Relaxed structures: Co2Si on Ge(111)

The contact is strained to fit the semiconductor's face, in one or more orientations, and the learned potential PET-MAD chose the terminations. DFT then relaxed each cell, with the semiconductor's middle held.

A periodic cell with two interfaces (96 Co, 108 Ge and 48 Si atoms), relaxed in r2SCAN:
252
Lattice="0 6.9512 0 -14.0466 -3.4756 0 0.1072 -2.0375 39.6442" pbc="T T T"
Ge -12.04 0 1.229
Ge -8.027 0 1.229
Ge -4.013 0 1.229
Ge 0 0 1.229
Ge -10.033 3.476 1.229
Ge -6.02 3.476 1.229
Ge -2.007 3.476 1.229
Ge -12.04 -2.317 2.048
Ge -10.033 1.158 2.048
Ge -6.02 1.159 2.048
Ge -2.007 1.159 2.048
Ge -8.027 4.634 2.048
Ge -4.013 4.634 2.048
Ge 0 4.634 2.048
Ge -12.04 -2.317 4.506
Ge -10.033 1.159 4.506
Ge -6.02 1.159 4.506
Ge -2.007 1.159 4.506
Ge -8.027 4.634 4.506
Ge -4.013 4.634 4.506
Ge 0 4.634 4.506
Ge -10.033 -1.159 5.325
Ge -6.02 -1.158 5.325
Ge -12.04 2.317 5.325
Ge -8.027 2.317 5.325
Ge -4.013 2.317 5.325
Ge 0 2.317 5.325
Ge -2.007 5.793 5.325
Ge -5.968 -1.223 7.705
Ge -4.018 2.235 7.726
Ge -9.984 -1.167 7.836
Ge -12.04 2.282 7.76
Ge -7.99 2.305 7.82
Ge -0.083 2.292 7.818
Ge -2.056 5.762 7.798
Ge -0.012 -0.062 8.631
Ge -7.893 -0.045 8.595
Ge -10.033 3.433 8.629
Ge -2.128 3.441 8.636
Ge -12.086 -0.083 8.694
Ge -5.931 3.42 8.697
Ge -4.067 -0.054 8.771
Ge -5.314 1.597 10.646
Ge -12.185 -1.874 10.693
Ge -5.256 5.013 10.69
Ge -12.266 1.455 10.782
Ge -7.453 -0.124 11.069
Ge -0.362 -0.132 11.125
Ge -9.915 3.354 11.123
Ge -2.718 3.355 11.092
Ge -2.943 -0.12 11.353
Ge -9.922 -0.14 11.601
Ge -7.445 3.342 11.735
Ge -0.318 3.324 11.808
Co -3.828 1.768 12.429
Co -3.805 4.932 12.461
Co -10.854 -2.007 12.572
Co -10.851 1.745 12.554
Co -13.483 -2.079 12.708
Co -6.495 -1.689 12.664
Co -6.501 1.43 12.685
Co -13.5 1.798 12.749
Si -8.636 -1.834 13.435
Si -12.155 -0.141 13.423
Si -8.639 1.57 13.435
Si -1.618 1.577 13.375
Si -1.621 5.107 13.383
Si -5.225 3.348 13.472
Si -5.107 -0.13 13.567
Si -12.187 -3.604 13.825
Co -2.916 -0.127 13.965
Co -9.93 -0.132 14.054
Co -9.869 3.343 14.124
Co -2.874 3.34 14.068
Co -0.303 3.338 14.431
Co -7.353 3.348 14.453
Co -7.402 -0.136 14.581
Co -0.433 -0.128 14.576
Co -4.496 1.644 14.911
Co -4.494 5.049 14.919
Co -11.491 -1.789 14.996
Co -11.493 1.526 14.984
Co -2.003 1.609 15.631
Co -2.003 5.08 15.629
Co -9.008 -1.868 15.688
Co -9.009 1.604 15.686
Si -13.779 -1.858 15.888
Si -6.734 -1.874 15.9
Si -13.776 1.597 15.879
Si -6.734 1.614 15.89
Si -3.231 -0.13 16.216
Si -10.218 -0.131 16.339
Si -10.249 3.344 16.322
Si -3.224 3.345 16.295
Co -12.541 -3.607 16.419
Co -12.55 -0.129 16.499
Co -5.503 -0.129 16.459
Co -5.512 3.345 16.461
Co -7.904 -0.129 17.093
Co -0.916 -0.133 17.07
Co -7.914 3.344 17.081
Co -0.909 3.348 17.057
Co -11.027 -1.869 17.51
Co -3.988 -1.85 17.478
Co -11.027 1.607 17.509
Co -3.988 1.59 17.478
Co -13.429 -1.875 18.143
Co -13.429 1.616 18.147
Co -6.394 1.608 18.149
Co -6.396 -1.867 18.155
Si -8.704 -1.867 18.328
Si -8.703 1.606 18.333
Si -1.686 1.606 18.319
Si -1.684 5.085 18.327
Si -12.214 -3.605 18.747
Si -5.186 3.346 18.743
Si -12.23 -0.13 18.783
Si -5.195 -0.129 18.758
Co -9.914 -0.129 18.941
Co -2.889 -0.129 18.945
Co -9.907 3.344 18.944
Co -2.889 3.345 18.93
Co -7.506 -0.126 19.589
Co -0.486 -0.123 19.577
Co -7.504 3.342 19.586
Co -0.485 3.338 19.571
Co -11.439 -1.873 19.994
Co -4.419 -1.87 19.981
Co -11.439 1.615 19.999
Co -4.422 1.611 19.983
Co -9.036 -1.868 20.618
Co -9.036 1.608 20.637
Co -2.018 1.61 20.623
Co -2.011 5.083 20.625
Si -13.759 -1.867 20.826
Si -6.732 -1.868 20.811
Si -13.741 1.609 20.784
Si -6.74 1.609 20.827
Si -10.239 -3.603 21.246
Si -10.242 -0.132 21.239
Si -3.222 -0.131 21.237
Si -3.224 3.348 21.233
Co -12.541 -3.597 21.428
Co -12.542 -0.138 21.423
Co -5.53 -0.13 21.415
Co -5.532 3.346 21.419
Co -7.941 -0.149 22.096
Co -0.901 -0.129 22.063
Co -0.9 3.348 22.063
Co -7.942 3.366 22.096
Co -11.002 -1.864 22.505
Co -4.017 -1.868 22.48
Co -11.01 1.606 22.517
Co -4.007 1.61 22.49
Co -6.421 -1.869 23.109
Co -13.42 1.608 23.067
Co -6.414 1.609 23.107
Co -13.43 -1.866 23.153
Si -1.703 5.085 23.245
Si -8.697 1.609 23.289
Si -1.674 1.61 23.256
Si -8.688 -1.867 23.375
Si -12.189 -3.616 23.685
Si -12.191 -0.118 23.691
Si -5.19 -0.123 23.671
Si -5.189 3.339 23.678
Co -2.918 -0.13 23.893
Co -2.916 3.35 23.895
Co -9.92 -3.607 23.955
Co -9.92 -0.127 23.957
Co -0.426 -0.212 24.587
Co -0.424 3.432 24.599
Co -7.42 -0.096 24.672
Co -7.418 3.309 24.679
Co -11.495 -1.869 25.006
Co -4.531 -1.863 25.001
Co -4.579 1.606 25.129
Co -11.628 1.613 25.153
Co -9.048 1.611 25.519
Co -2.054 1.611 25.454
Co -1.996 5.084 25.533
Co -9.008 -1.872 25.628
Si -13.785 -1.869 25.765
Si -6.823 -1.87 26.04
Si -3.288 -0.163 26.148
Si -6.697 1.604 26.13
Si -3.289 3.382 26.149
Si -10.309 -3.578 26.211
Si -10.304 -0.155 26.206
Si -13.819 1.617 26.177
Co -12.487 -3.392 26.887
Co -12.469 -0.328 26.857
Co -5.422 -0.317 26.938
Co -5.421 3.53 26.925
Co -1.071 0.012 27.016
Co -1.077 3.204 27.035
Co -8.118 0.026 27.142
Co -8.101 3.174 27.169
Ge -11.61 1.627 27.787
Ge -4.472 1.611 27.856
Ge -2.002 -1.858 27.988
Ge -8.981 -1.882 28.249
Ge -11.567 -1.874 28.487
Ge -4.465 -1.882 28.546
Ge -9.216 1.591 28.519
Ge -2.002 1.594 28.485
Ge -13.717 0.008 28.822
Ge -13.79 -3.621 28.906
Ge -6.657 -0.063 28.915
Ge -6.623 3.345 28.964
Ge -7.863 -1.975 30.856
Ge -13.894 1.525 30.928
Ge -6.002 1.502 30.933
Ge -11.918 -1.964 30.991
Ge -4.036 -1.981 31.028
Ge -9.805 1.485 30.988
Ge -1.895 1.495 30.991
Ge -11.853 -4.319 31.813
Ge -1.944 -0.858 31.794
Ge -9.875 -0.84 31.834
Ge -3.941 2.618 31.811
Ge -13.936 -0.834 31.876
Ge -5.963 -0.807 31.929
Ge -7.914 2.689 31.909
Ge -11.933 -4.355 34.319
Ge -13.939 -0.879 34.319
Ge -9.926 -0.879 34.319
Ge -5.913 -0.879 34.319
Ge -1.899 -0.879 34.319
Ge -7.919 2.597 34.319
Ge -3.906 2.597 34.319
Ge -13.939 -3.196 35.138
Ge -9.926 -3.196 35.138
Ge -5.913 -3.196 35.138
Ge -11.933 0.28 35.138
Ge -7.919 0.28 35.138
Ge -3.906 0.28 35.138
Ge -1.899 3.755 35.138
Ge -13.939 -3.196 37.596
Ge -9.926 -3.196 37.596
Ge -5.913 -3.196 37.596
Ge -11.933 0.28 37.596
Ge -7.919 0.28 37.596
Ge -3.906 0.28 37.596
Ge -1.899 3.755 37.596
Ge -11.933 -2.037 38.415
Ge -7.919 -2.037 38.415
Ge -3.906 -2.037 38.415
Ge -13.939 1.438 38.415
Ge -9.926 1.438 38.415
Ge -5.913 1.438 38.415
Ge -1.899 1.438 38.415

A periodic cell with two interfaces (64 Co, 72 Ge and 32 Si atoms), relaxed in r2SCAN:
168
Lattice="0 6.9512 0 -10.0333 -3.4756 0 1.9728 -1.6217 37.9914" pbc="T T T"
Ge -8.027 0 1.229
Ge -4.013 0 1.229
Ge 0 0 1.229
Ge -6.02 3.476 1.229
Ge -2.007 3.476 1.229
Ge -8.027 -2.317 2.048
Ge -6.02 1.158 2.048
Ge -2.007 1.158 2.048
Ge -4.013 4.634 2.048
Ge 0 4.634 2.048
Ge -8.027 -2.317 4.506
Ge -6.02 1.159 4.506
Ge -2.007 1.159 4.506
Ge -4.013 4.634 4.506
Ge 0 4.634 4.506
Ge -6.02 -1.158 5.325
Ge -8.027 2.317 5.325
Ge -4.013 2.317 5.325
Ge 0 2.317 5.325
Ge -2.007 5.793 5.325
Ge -8.098 2.27 7.721
Ge -6.035 -1.108 7.788
Ge -2.026 -1.137 7.824
Ge -4.002 2.307 7.814
Ge 0.03 2.317 7.78
Ge -6.105 3.469 8.363
Ge 0.022 0.008 8.65
Ge -1.951 3.484 8.598
Ge -8.041 0.007 8.668
Ge -4.021 0.004 8.713
Ge -6.567 3.52 10.726
Ge -9.232 -3.44 11.027
Ge -3.367 0.054 11.131
Ge -1.543 3.532 11.087
Ge -7.963 0.055 11.179
Ge -4.108 3.55 11.202
Co -7.73 -1.985 12.173
Co -7.726 2.086 12.19
Co -2.914 1.897 12.322
Co -2.904 5.175 12.332
Si -5.565 -1.712 12.746
Si -5.555 1.829 12.741
Si -0.731 1.755 12.729
Si -0.724 5.312 12.723
Co -9.315 0.054 13.235
Co -4.321 0.057 13.401
Co 0.635 0.059 13.399
Co -4.324 3.538 13.617
Co -6.821 0.056 13.725
Co -1.827 0.059 13.926
Co -6.787 3.533 14
Co -1.789 3.532 13.974
Si -8.065 -1.677 14.559
Si -8.065 1.792 14.563
Si -3.078 -1.675 14.655
Si -3.082 1.792 14.652
Co -5.394 -1.639 15.033
Co -5.394 1.756 15.031
Co -0.311 1.809 14.966
Co -0.314 5.259 14.963
Co -8.714 -3.418 15.835
Co -8.677 0.058 15.797
Co -3.711 0.058 15.886
Co -3.702 3.534 15.94
Si -6.047 0.059 16.233
Si -0.982 0.059 16.177
Si -5.972 3.534 16.234
Si -0.945 3.534 16.217
Co -7.263 -1.694 16.973
Co -2.228 -1.682 16.986
Co -7.262 1.812 16.975
Co -2.232 1.8 16.985
Co -4.736 1.789 17.45
Co 0.28 1.799 17.404
Co 0.284 5.269 17.402
Co -4.735 -1.672 17.451
Si -8.473 0.058 18.143
Si -8.493 -3.416 18.174
Si -3.466 0.059 18.198
Si -3.495 3.534 18.244
Co -1.173 0.065 18.518
Co -1.193 3.527 18.527
Co -6.189 0.053 18.556
Co -6.19 3.539 18.555
Co -7.881 -1.673 19.404
Co -2.844 -1.672 19.433
Co -7.881 1.792 19.406
Co -2.863 1.79 19.442
Si -0.541 5.272 19.716
Si -5.596 -1.679 19.816
Si -5.578 1.795 19.788
Si -0.57 1.796 19.762
Co 0.7 0.065 20.513
Co 0.699 3.527 20.511
Co -4.317 0.056 20.558
Co -4.321 3.537 20.56
Co -6.809 -3.432 20.985
Co -6.808 0.072 20.988
Co -1.805 0.054 20.976
Co -1.809 3.536 20.975
Si -8.026 -1.68 21.73
Si -3.092 -1.68 21.746
Si -8.098 1.796 21.73
Si -3.055 1.795 21.787
Co -0.337 5.271 22.024
Co -5.359 1.797 22.129
Co -0.33 1.796 22.078
Co -5.395 -1.679 22.166
Co -8.679 -3.378 22.935
Co -8.68 0.018 22.933
Co -3.73 0.045 22.999
Co -3.728 3.546 23.002
Si -0.961 0.062 23.315
Si -0.964 3.529 23.312
Si -6.011 -3.414 23.405
Si -6.01 0.056 23.409
Co -2.255 -1.678 23.993
Co -7.288 1.796 23.97
Co -2.217 1.795 24.044
Co -7.255 -1.678 24.244
Co 0.28 5.267 24.352
Co -4.679 1.795 24.573
Co 0.276 1.797 24.567
Co -4.764 -1.676 24.734
Si -8.523 -3.451 25.227
Si -8.512 0.09 25.222
Si -3.315 0.096 25.24
Si -3.321 3.495 25.246
Co -1.132 -0.043 25.649
Co -1.142 3.63 25.639
Co -6.352 -3.707 25.785
Co -6.348 0.363 25.801
Ge -6.115 -1.677 26.798
Ge -0.681 1.8 26.842
Ge 0.062 5.256 26.768
Ge -2.501 -1.678 26.892
Ge -4.85 1.819 26.95
Ge -7.514 1.81 27.252
Ge -6.04 -1.629 29.315
Ge -4.072 1.846 29.334
Ge -0.028 1.848 29.268
Ge -2.097 -1.632 29.386
Ge -7.976 1.859 29.619
Ge -8.048 -0.515 30.199
Ge -4.078 -0.463 30.207
Ge -0.047 -0.455 30.174
Ge -2.022 2.989 30.164
Ge -5.984 -3.891 30.267
Ge -6.054 -3.939 32.666
Ge -8.06 -0.463 32.666
Ge -4.047 -0.463 32.666
Ge -0.034 -0.463 32.666
Ge -2.04 3.012 32.666
Ge -8.06 -2.78 33.486
Ge -4.047 -2.78 33.486
Ge -6.054 0.695 33.486
Ge -2.04 0.695 33.486
Ge -0.034 4.171 33.486
Ge -8.06 -2.78 35.943
Ge -4.047 -2.78 35.943
Ge -6.054 0.695 35.943
Ge -2.04 0.695 35.943
Ge -0.034 4.171 35.943
Ge -6.054 -1.622 36.763
Ge -2.041 -1.622 36.763
Ge -8.06 1.854 36.763
Ge -4.047 1.854 36.763
Ge -0.034 1.854 36.763

A periodic cell with two interfaces (92 Co, 103 Ge and 48 Si atoms), relaxed in r2SCAN:
243
Lattice="0 6.9512 0 -14.0466 -3.4756 0 6.2343 1.8643 38.1562" pbc="T T T"
Ge -12.04 0 1.229
Ge -8.027 0 1.229
Ge -4.013 0 1.229
Ge -10.033 3.476 1.229
Ge -6.02 3.476 1.229
Ge -2.007 3.476 1.229
Ge 0 6.951 1.229
Ge -12.04 -2.317 2.048
Ge -10.033 1.159 2.048
Ge -6.02 1.158 2.048
Ge -2.007 1.158 2.048
Ge -8.027 4.634 2.048
Ge -4.013 4.634 2.048
Ge 0 4.634 2.048
Ge -12.04 -2.317 4.506
Ge -10.033 1.159 4.506
Ge -6.02 1.158 4.506
Ge -2.007 1.158 4.506
Ge -8.027 4.634 4.506
Ge -4.013 4.634 4.506
Ge 0 4.634 4.506
Ge -10.033 -1.159 5.325
Ge -6.02 -1.159 5.325
Ge -12.04 2.317 5.325
Ge -8.027 2.317 5.325
Ge -4.013 2.317 5.325
Ge 0 2.317 5.325
Ge -2.007 5.793 5.325
Ge -4.019 2.318 7.731
Ge 0.039 2.294 7.749
Ge -10.039 -1.223 7.81
Ge -6.041 -1.156 7.824
Ge -12.027 2.343 7.752
Ge -2.02 5.834 7.779
Ge -8.091 2.386 7.874
Ge -1.979 3.473 8.401
Ge -12.032 0.024 8.512
Ge -8.073 0.028 8.601
Ge -4.037 0.021 8.605
Ge 0.015 6.94 8.615
Ge -5.948 3.48 8.713
Ge -10.145 3.487 8.894
Ge -2.017 3.537 10.809
Ge 1.757 3.534 10.942
Ge -4.534 3.561 10.901
Ge 0.885 7.012 10.927
Ge -3.572 0.064 11.028
Ge -7.948 0.055 11.07
Ge -8.424 3.548 11.056
Co -10.83 3.541 11.195
Si -10.161 -1.627 12.27
Si -10.155 1.757 12.262
Si -5.529 1.752 12.293
Co -3.058 1.917 12.266
Si -0.773 1.875 12.307
Co -3.029 5.182 12.289
Si -0.757 5.201 12.298
Si -5.526 5.344 12.298
Co 1.576 1.807 12.366
Co 1.581 5.268 12.365
Co -7.716 -1.686 12.483
Co -7.722 1.816 12.468
Co -9.299 0.065 13.325
Co -4.533 0.07 13.276
Co 0.037 7.015 13.3
Co -9.311 3.542 13.381
Co -4.646 3.546 13.364
Co 0.127 3.538 13.467
Si -2.327 0.071 13.666
Si -11.721 3.539 13.707
Si -11.726 0.064 13.769
Si -7.091 0.068 13.837
Si -7.058 3.538 13.83
Si -2.404 3.539 13.83
Co -10.605 -1.663 14.607
Co -10.604 1.793 14.603
Co -5.905 1.778 14.597
Co -1.228 1.803 14.609
Co -5.908 5.306 14.596
Co -1.231 5.28 14.599
Co -8.262 -1.679 14.945
Co -8.262 1.811 14.941
Co -3.567 1.788 14.861
Co 1.114 1.763 14.916
Co -3.568 5.298 14.863
Co 1.113 5.318 14.912
Si -9.38 0.066 15.777
Si -4.683 0.067 15.791
Si -9.375 3.542 15.807
Si -4.669 3.543 15.778
Si 0.009 3.542 15.796
Si -0.019 7.016 15.79
Co -2.277 0.066 16.129
Co 2.399 3.545 16.148
Co 2.426 7.015 16.143
Co -6.952 0.068 16.172
Co -6.936 3.542 16.162
Co -2.274 3.544 16.156
Co -9.998 -1.664 17.037
Co -9.994 1.797 17.034
Co -5.314 1.81 17.03
Co -0.637 1.805 17.027
Co -5.315 5.276 17.032
Co -0.636 5.279 17.026
Si -7.572 -1.673 17.395
Si -7.572 1.808 17.401
Si -2.896 1.802 17.382
Si 1.789 1.8 17.381
Si -2.893 5.284 17.39
Si 1.791 5.285 17.39
Co -8.691 0.066 18.266
Co -4.011 0.07 18.257
Co -8.693 3.544 18.266
Co -4.008 3.541 18.259
Co 0.672 3.54 18.255
Co 0.668 7.021 18.26
Co -6.347 0.071 18.598
Co -1.669 0.072 18.576
Co -6.348 3.54 18.597
Co -1.667 3.538 18.588
Co 3.014 3.542 18.589
Co 3.014 7.02 18.582
Si -9.911 -1.671 19.465
Si -9.917 1.805 19.455
Si -5.226 1.806 19.459
Si -0.548 1.805 19.462
Si -5.224 5.282 19.453
Si -0.555 5.281 19.454
Co -7.649 -1.67 19.807
Co -7.658 1.805 19.817
Co -2.967 1.803 19.82
Co 1.714 1.804 19.807
Co -2.97 5.282 19.804
Co 1.702 5.282 19.802
Co -9.291 0.074 20.701
Co -4.609 0.068 20.705
Co -9.29 3.536 20.702
Co -4.608 3.543 20.704
Co 0.074 3.546 20.7
Co 0.074 7.016 20.703
Si 2.34 3.551 21.045
Si 2.34 7.01 21.045
Si -7.022 0.076 21.057
Si -2.342 0.066 21.055
Si -7.023 3.535 21.057
Si -2.342 3.544 21.053
Co -1.232 1.804 21.941
Co 3.448 1.804 21.918
Co -5.92 5.281 21.923
Co -1.242 5.281 21.919
Co -5.905 1.807 21.956
Co 3.452 5.282 21.955
Co -8.256 -1.67 22.207
Co 1.117 1.805 22.223
Co -3.583 5.281 22.23
Co 1.099 5.279 22.246
Co -8.246 1.806 22.269
Co -3.556 1.805 22.259
Si -9.38 0.068 23.084
Si -4.698 0.093 23.087
Si -9.381 3.543 23.086
Si -4.698 3.517 23.088
Si -0.027 3.516 23.093
Si -0.024 7.044 23.097
Co -6.921 0.098 23.529
Co -2.253 0.097 23.514
Co -6.922 3.515 23.531
Co -2.253 3.513 23.511
Co 2.438 3.53 23.497
Co 2.436 7.031 23.5
Si -7.789 -1.668 24.415
Co 3.985 1.808 24.43
Co -5.315 5.282 24.359
Co -0.65 5.278 24.371
Co -9.992 1.806 24.48
Co -0.695 1.806 24.549
Si 1.585 1.807 24.535
Si -3.069 5.28 24.456
Si 1.669 5.277 24.499
Si -7.712 1.806 24.646
Co -5.336 1.805 24.554
Si -3.023 1.807 24.654
Co -8.582 0.009 25.737
Co -8.576 3.606 25.737
Co 0.824 3.589 25.723
Co 0.828 6.965 25.706
Co -3.89 0.026 25.753
Co -3.891 3.584 25.756
Ge 3.142 7.082 25.945
Ge -6.193 -0.129 25.984
Ge 3.139 3.479 25.951
Ge -6.19 3.745 25.991
Ge -1.476 3.794 26.098
Ge -1.475 6.777 26.073
Co -2.137 1.807 26.944
Ge -9.105 1.811 27.115
Ge -4.497 1.804 27.235
Ge 0.467 1.793 27.213
Ge -7.888 -1.663 27.27
Ge -3.405 5.284 27.295
Ge 0.571 5.287 27.261
Ge -1.828 1.883 29.308
Ge 2.032 1.856 29.393
Ge -5.726 1.88 29.467
Ge 4.21 5.33 29.505
Ge -7.84 -1.61 29.674
Ge -3.744 5.312 29.696
Ge 0.206 5.302 29.684
Ge -7.798 2.979 30.339
Ge 4.112 2.997 30.319
Ge -5.786 -0.431 30.358
Ge -3.749 2.973 30.409
Ge 0.122 2.962 30.411
Ge 2.212 6.536 30.351
Ge -1.772 6.588 30.378
Ge -5.806 -0.453 32.831
Ge -7.812 3.023 32.831
Ge -3.799 3.023 32.831
Ge 0.214 3.023 32.831
Ge 4.228 3.023 32.831
Ge -1.792 6.498 32.831
Ge 2.221 6.498 32.831
Ge -7.812 0.706 33.651
Ge -3.799 0.706 33.651
Ge 0.214 0.706 33.651
Ge -5.806 4.181 33.651
Ge -1.792 4.181 33.651
Ge 2.221 4.181 33.651
Ge 4.228 7.657 33.651
Ge -7.812 0.706 36.108
Ge -3.799 0.706 36.108
Ge 0.214 0.706 36.108
Ge -5.806 4.181 36.108
Ge -1.792 4.181 36.108
Ge 2.221 4.181 36.108
Ge 4.228 7.657 36.108
Ge -7.812 -1.611 36.927
Ge -5.806 1.864 36.927
Ge -1.792 1.864 36.927
Ge 2.221 1.864 36.927
Ge -3.799 5.34 36.927
Ge 0.214 5.34 36.927
Ge 4.228 5.34 36.927
